Relaxed structures: Hg0.25Zn0.1875Cd0.5625Se/Zn0.375Cd0.25Mg0.375S0.1875Se0.8125 on InP(001)

Each layer is strained to the substrate's lattice, and an alloy is one quasirandom cell.

A superlattice of the two layers (Cd18Hg7Mg11S5Se43Zn12), relaxed in r2SCAN:
96
Lattice="8.3226 0 0 0 8.3226 0 0 0 35.9387" pbc="T T T"
Cd 8.236 4.083 0.79
Hg 4.253 0.026 0.917
Hg 8.239 0.063 0.868
Cd 4.248 4.14 0.905
Se 2.05 4.168 2.331
Se 2.068 8.314 2.402
Se 6.263 0.004 2.646
Se 6.279 4.151 2.587
Hg 2.082 2.1 3.984
Zn 6.263 2.098 3.964
Cd 2.062 6.217 3.979
Zn 6.268 6.218 3.969
Se 4.298 2.097 5.421
Se 8.2 2.084 5.45
Se 4.282 6.218 5.417
Se 8.204 6.236 5.467
Cd 8.257 0.011 7.065
Cd 8.255 4.147 7.076
Cd 4.221 4.152 7.062
Hg 4.236 8.322 7.051
Se 2.081 4.157 8.588
Se 2.072 8.313 8.603
Se 6.255 0.114 8.783
Se 6.232 4.055 8.757
Cd 2.068 2.077 10.216
Zn 6.226 2.097 10.229
Cd 2.072 6.231 10.216
Cd 6.233 6.238 10.222
Se 4.266 2.107 11.692
Se 8.191 2.12 11.696
Se 4.157 6.213 11.813
Se 8.308 6.199 11.817
Hg 8.212 0.037 13.341
Hg 4.249 0.04 13.359
Cd 4.217 4.122 13.405
Cd 8.228 4.123 13.436
Se 2.064 0.003 14.849
Se 2.074 4.151 14.917
Se 6.237 8.319 15.121
Se 6.205 4.152 15.151
Hg 2.071 2.04 16.522
Zn 6.226 2.06 16.475
Zn 6.218 6.247 16.491
Cd 2.085 6.271 16.476
Se 8.203 6.25 17.938
Se 4.284 1.968 17.967
Se 8.171 2.068 17.959
Se 4.265 6.359 17.978
Cd 4.19 4.154 19.43
Mg 8.285 4.165 19.387
Mg 8.211 8.315 19.432
Zn 4.27 0.018 19.453
Se 2.137 0.015 20.732
S 6.185 0.061 20.833
Se 2.007 4.142 20.909
Se 6.314 4.081 20.973
Mg 2.03 2.012 22.336
Mg 2.105 6.299 22.264
Cd 6.225 6.322 22.34
Mg 6.282 1.964 22.388
S 0.019 1.991 23.749
Se 4.134 2.063 23.794
Se 0.088 6.334 23.805
Se 4.086 6.262 23.86
Zn 8.313 0.078 25.131
Mg 0.068 4.086 25.068
Zn 4.117 4.141 25.146
Zn 4.184 0.025 25.184
S 6.262 0.023 26.312
Se 6.211 4.159 26.389
Se 2.075 0.023 26.518
Se 2.143 4.16 26.616
Zn 2.106 2.046 27.925
Cd 6.238 2.01 27.894
Zn 2.104 6.3 27.921
Cd 6.244 6.333 27.866
Se 0.112 2.056 29.346
Se 4.07 1.953 29.38
Se 0.105 6.276 29.351
Se 4.081 6.391 29.39
Mg 0.065 4.163 30.769
Cd 4.104 4.164 30.811
Zn 4.162 0.027 30.897
Mg 8.315 0.008 30.859
S 6.19 0.073 32.133
Se 6.316 4.076 32.228
Se 2.126 0.021 32.313
Se 2.009 4.147 32.408
Cd 6.229 6.313 33.612
Mg 6.291 1.981 33.701
Mg 2.095 6.271 33.8
Mg 2.018 2.053 33.876
Se 4.216 2.088 35.188
S 8.257 2.057 35.168
Se 4.176 6.235 35.247
Se 8.312 6.255 35.225
